Relaxed crystal structures

LaRuInH2 (P63/mmc), relaxed in r2SCAN:
{"group": "P6_3/mmc", "cell": {"a": 4.564, "c": 8.865}, "sites": [["La", "2a", 0, 0, 0], ["Ru", "2c", "1/3", "2/3", 0.25], ["In", "2d", "1/3", "2/3", 0.75], ["H", "4f", "1/3", "2/3", 0.0565]]}

LaNiSnH2 (P63/mmc), relaxed in r2SCAN:
{"group": "P6_3/mmc", "cell": {"a": 4.427, "c": 8.721}, "sites": [["La", "2a", 0, 0, 0], ["Ni", "2c", "1/3", "2/3", 0.25], ["Sn", "2d", "1/3", "2/3", 0.75], ["H", "4f", "1/3", "2/3", 0.0697]]}

TbNiSiH2 (P63/mmc), relaxed in r2SCAN:
{"group": "P6_3/mmc", "cell": {"a": 4.02, "c": 7.987}, "sites": [["Tb", "2a", 0, 0, 0], ["Ni", "2c", "1/3", "2/3", 0.25], ["Si", "2d", "1/3", "2/3", 0.75], ["H", "4f", "1/3", "2/3", 0.0527]]}

LaNiInH2 (Amm2), relaxed in r2SCAN:
{"group": "Amm2", "cell": {"a": 4.72, "b": 12.758, "c": 7.368}, "sites": [["La", "2b", 0.5, 0, 0.604], ["La", "4e", 0.5, 0.3004, 0.7001], ["Ni", "2b", 0.5, 0, 0.0173], ["Ni", "4d", 0, 0.3314, 0.0075], ["In", "2a", 0, 0, 0.2489], ["In", "4d", 0, 0.1257, 0.8782], ["H", "8f", 0.3182, 0.334, 0.0009], ["H", "4e", 0.5, 0.106, 0.896]]}

ThRuGaH2 (P63/mmc), relaxed in r2SCAN:
{"group": "P6_3/mmc", "cell": {"a": 4.397, "c": 8.115}, "sites": [["Th", "2a", 0, 0, 0], ["Ru", "2c", "1/3", "2/3", 0.25], ["Ga", "2d", "1/3", "2/3", 0.75], ["H", "4f", "1/3", "2/3", 0.039]]}

ThCoNiH2 (P63/mmc), relaxed in r2SCAN:
{"group": "P6_3/mmc", "cell": {"a": 4.143, "c": 7.895}, "sites": [["Th", "2a", 0, 0, 0], ["Co", "2c", "1/3", "2/3", 0.25], ["Ni", "2d", "1/3", "2/3", 0.75], ["H", "4f", "1/3", "2/3", 0.0464]]}

LaRuRhH2 (C2/c), relaxed in r2SCAN:
{"group": "C2/c", "cell": {"a": 8.356, "b": 8.01, "c": 5.518, "beta": 135.78}, "sites": [["La", "4e", 0, 0.6483, 0.25], ["Ru", "4a", 0, 0, 0], ["Rh", "4d", 0.25, 0.25, 0.5], ["H", "8f", 0.2714, 0.0806, 0.3401]]}

ThCoAlH2 (P63/mmc), relaxed in r2SCAN:
{"group": "P6_3/mmc", "cell": {"a": 4.255, "c": 8.187}, "sites": [["Th", "2a", 0, 0, 0], ["Co", "2c", "1/3", "2/3", 0.25], ["Al", "2d", "1/3", "2/3", 0.75], ["H", "4f", "1/3", "2/3", 0.054]]}

ThIrAlH2 (P63/mmc), relaxed in r2SCAN:
{"group": "P6_3/mmc", "cell": {"a": 4.435, "c": 8.118}, "sites": [["Th", "2a", 0, 0, 0], ["Ir", "2c", "1/3", "2/3", 0.25], ["Al", "2d", "1/3", "2/3", 0.75], ["H", "4f", "1/3", "2/3", 0.0403]]}

ThOsAlH2 (P63/mmc), relaxed in r2SCAN:
{"group": "P6_3/mmc", "cell": {"a": 4.43, "c": 8.083}, "sites": [["Th", "2a", 0, 0, 0], ["Os", "2c", "1/3", "2/3", 0.25], ["Al", "2d", "1/3", "2/3", 0.75], ["H", "4f", "1/3", "2/3", 0.0371]]}

LaOsSiH2 (P63/mmc), relaxed in PBEsol:
{"group": "P6_3/mmc", "cell": {"a": 4.208, "c": 8.762}, "sites": [["La", "2a", 0, 0, 0], ["Os", "2c", "1/3", "2/3", 0.25], ["Si", "2d", "1/3", "2/3", 0.75], ["H", "4f", "1/3", "2/3", 0.0526]]}

ThRuInH2 (P63/mmc), relaxed in PBEsol:
{"group": "P6_3/mmc", "cell": {"a": 4.573, "c": 8.036}, "sites": [["Th", "2a", 0, 0, 0], ["Ru", "2c", "1/3", "2/3", 0.25], ["In", "2d", "1/3", "2/3", 0.75], ["H", "4f", "1/3", "2/3", 0.0372]]}

ThRuZnH2 (P63/mmc), relaxed in PBEsol:
{"group": "P6_3/mmc", "cell": {"a": 4.356, "c": 7.901}, "sites": [["Th", "2a", 0, 0, 0], ["Ru", "2c", "1/3", "2/3", 0.25], ["Zn", "2d", "1/3", "2/3", 0.75], ["H", "4f", "1/3", "2/3", 0.0329]]}

ThRuAlH2 (P63/mmc), relaxed in r2SCAN:
{"group": "P6_3/mmc", "cell": {"a": 4.41, "c": 8.097}, "sites": [["Th", "2a", 0, 0, 0], ["Ru", "2c", "1/3", "2/3", 0.25], ["Al", "2d", "1/3", "2/3", 0.75], ["H", "4f", "1/3", "2/3", 0.0371]]}

ThCoGaH2 (P63/mmc), relaxed in PBEsol:
{"group": "P6_3/mmc", "cell": {"a": 4.19, "c": 8.074}, "sites": [["Th", "2a", 0, 0, 0], ["Co", "2c", "1/3", "2/3", 0.25], ["Ga", "2d", "1/3", "2/3", 0.75], ["H", "4f", "1/3", "2/3", 0.0522]]}

UCoGeH2 (P63/mmc), relaxed in PBEsol:
{"group": "P6_3/mmc", "cell": {"a": 4.022, "c": 7.732}, "sites": [["U", "2a", 0, 0, 0], ["Co", "2c", "1/3", "2/3", 0.25], ["Ge", "2d", "1/3", "2/3", 0.75], ["H", "4f", "1/3", "2/3", 0.0419]]}

ThFeGaH2 (P63/mmc), relaxed in r2SCAN:
{"group": "P6_3/mmc", "cell": {"a": 4.228, "c": 8.546}, "sites": [["Th", "2a", 0, 0, 0], ["Fe", "2c", "1/3", "2/3", 0.25], ["Ga", "2d", "1/3", "2/3", 0.75], ["H", "4f", "1/3", "2/3", 0.0528]]}

ThTcGaH2 (P63/mmc), relaxed in r2SCAN:
{"group": "P6_3/mmc", "cell": {"a": 4.333, "c": 8.601}, "sites": [["Th", "2a", 0, 0, 0], ["Tc", "2c", "1/3", "2/3", 0.25], ["Ga", "2d", "1/3", "2/3", 0.75], ["H", "4f", "1/3", "2/3", 0.0452]]}

ThTcGaH2 (Cmcm), relaxed in r2SCAN:
{"group": "Cmcm", "cell": {"a": 4.044, "b": 8.053, "c": 8.606}, "sites": [["Th", "4a", 0, 0, 0], ["Tc", "4c", 0, 0.3574, 0.25], ["Ga", "4c", 0, 0.6721, 0.25], ["H", "8f", 0, 0.3398, 0.046]]}
